Relaxed crystal structures

VO (P63/mmc), relaxed in r2SCAN+U:
{"group": "P6_3/mmc", "cell": {"a": 3.009, "c": 10.303}, "sites": [["V", "4f", "1/3", "2/3", 0.1244], ["O", "2a", 0, 0, 0], ["O", "2d", "1/3", "2/3", 0.75]]}

VO (P63/mmc), relaxed in r2SCAN+U:
{"group": "P6_3/mmc", "cell": {"a": 3.025, "c": 15.337}, "sites": [["V", "2a", 0, 0, 0], ["V", "4f", "1/3", "2/3", 0.6659], ["O", "2b", 0, 0, 0.25], ["O", "4f", "1/3", "2/3", 0.0829]]}

BeV2O2F2 (I41md), relaxed in r2SCAN+U:
{"group": "I4_1md", "cell": {"a": 5.79, "c": 8.292}, "sites": [["Be", "4a", 0, 0, 0.988], ["V", "8b", 0, 0.2357, 0.6484], ["O", "8b", 0, 0.2348, 0.8954], ["F", "8b", 0, 0.2755, 0.38]]}
